Relaxed point defects in InAs (F-43m)

Each is one defect in a periodic cell, named by the atoms that it adds and removes. Nearby atoms may have rearranged, and its site needn't be the most stable one. Unless it was free, the lattice is the bulk crystal's, which may come from another functional.

One interstitial As atom (As28In27, charge -3), relaxed in r2SCAN+rVV10:
55
Lattice="9.1238 0 -9.1238 0 9.1238 -9.1238 9.1238 9.1238 0" pbc="T T T"
In 12.147 12.188 -18.188
As 16.832 16.636 -16.834
As 10.605 10.611 -16.737
As 13.709 13.695 -16.668
In 12.129 9.1 -15.187
In 15.189 12.112 -15.164
In 12.359 15.325 -15.036
In 6.662 8.472 -14.665
As 10.6 13.644 -13.77
As 10.579 7.587 -13.67
As 7.642 10.67 -13.65
As 16.825 13.535 -13.699
As 13.618 10.631 -13.64
In 6.663 6.58 -12.71
As 13.242 15.621 -12.489
In 12.117 6.057 -12.168
In 3.244 9.025 -12.211
In 15.175 9.089 -12.153
In 9.133 15.147 -12.185
In 9.146 9.188 -12.066
In 12.086 12.215 -12.101
As 7.577 13.632 -10.666
As 13.66 13.767 -10.71
As 10.604 16.744 -10.692
As 10.601 4.503 -10.646
As 13.624 7.576 -10.623
As 4.551 10.639 -10.591
As 10.665 10.642 -10.558
As 16.656 10.631 -10.615
As 7.671 7.621 -10.541
In 14.985 12.113 -9.166
In 12.063 15.135 -9.177
In 9.083 6.002 -9.074
In 6.041 9.063 -9.089
In 9.058 12.114 -9.089
In 6.077 15.179 -9.143
In 12.132 9.107 -9.01
As 7.515 4.463 -7.649
As 10.626 7.448 -7.579
As 4.475 7.538 -7.609
As 7.573 10.557 -7.552
As 10.643 13.597 -7.607
As 13.741 10.504 -7.485
In 9.078 3.027 -6.093
In 6.036 6.01 -6.109
In 9.142 9.018 -6.064
In 12.121 12.025 -6.124
In 9.144 15.106 -6.114
As 13.268 8.764 -5.622
As 4.477 4.501 -4.582
As 7.541 7.529 -4.561
As 10.637 10.529 -4.503
In 6.038 3.009 -3.061
In 9.123 12.025 -3.029
In 9.111 9.098 -0.068

One interstitial As atom (As28In27, charge -2, atomic moments summing to 0.5 μB), loosely relaxed in r2SCAN+rVV10:
55
Lattice="9.1238 0 -9.1238 0 9.1238 -9.1238 9.1238 9.1238 0" pbc="T T T"
In 12.138 12.166 -18.217
As 16.844 16.616 -16.773
As 10.614 10.599 -16.747
As 13.694 13.666 -16.689
In 12.25 15.168 -15.057
In 6.469 8.753 -14.887
As 16.796 13.652 -13.753
As 10.648 7.582 -13.677
As 13.644 10.636 -13.656
As 10.547 13.569 -13.734
As 7.692 10.655 -13.618
In 6.535 6.679 -12.79
As 13.152 15.635 -12.515
In 6.076 12.126 -12.158
In 18.188 12.13 -12.159
In 9.116 15.138 -12.18
In 3.091 9.044 -12.098
In 9.233 9.168 -12.069
In 12.107 12.176 -12.095
As 10.618 4.523 -10.654
As 13.677 13.76 -10.743
As 7.664 7.636 -10.631
As 13.674 7.575 -10.608
As 4.556 10.628 -10.606
As 16.647 10.659 -10.633
As 7.604 13.62 -10.623
As 10.544 16.707 -10.616
As 10.722 10.61 -10.512
In 18.18 9.124 -9.163
In 14.971 12.118 -9.172
In 12.108 15.12 -9.17
In 9.066 6.014 -9.127
In 6.069 9.072 -9.114
In 9.105 12.104 -9.068
In 6.089 15.167 -9.115
In 12.194 9.062 -8.96
As 7.513 4.472 -7.681
As 10.599 7.441 -7.582
As 4.511 7.542 -7.627
As 7.586 10.563 -7.56
As 10.734 13.544 -7.586
As 13.824 10.486 -7.453
In 9.058 3.007 -6.147
In 6.066 6.021 -6.117
In 9.146 9.034 -6.06
In 3.045 9.105 -6.087
In 6.079 12.124 -6.057
In 9.253 15.096 -6.131
In 12.198 11.989 -6.03
As 13.064 8.611 -5.512
As 4.543 4.509 -4.557
As 7.56 7.535 -4.561
As 10.582 10.58 -4.471
In 3.043 6.056 -3.025
In 6.068 9.093 -3.04
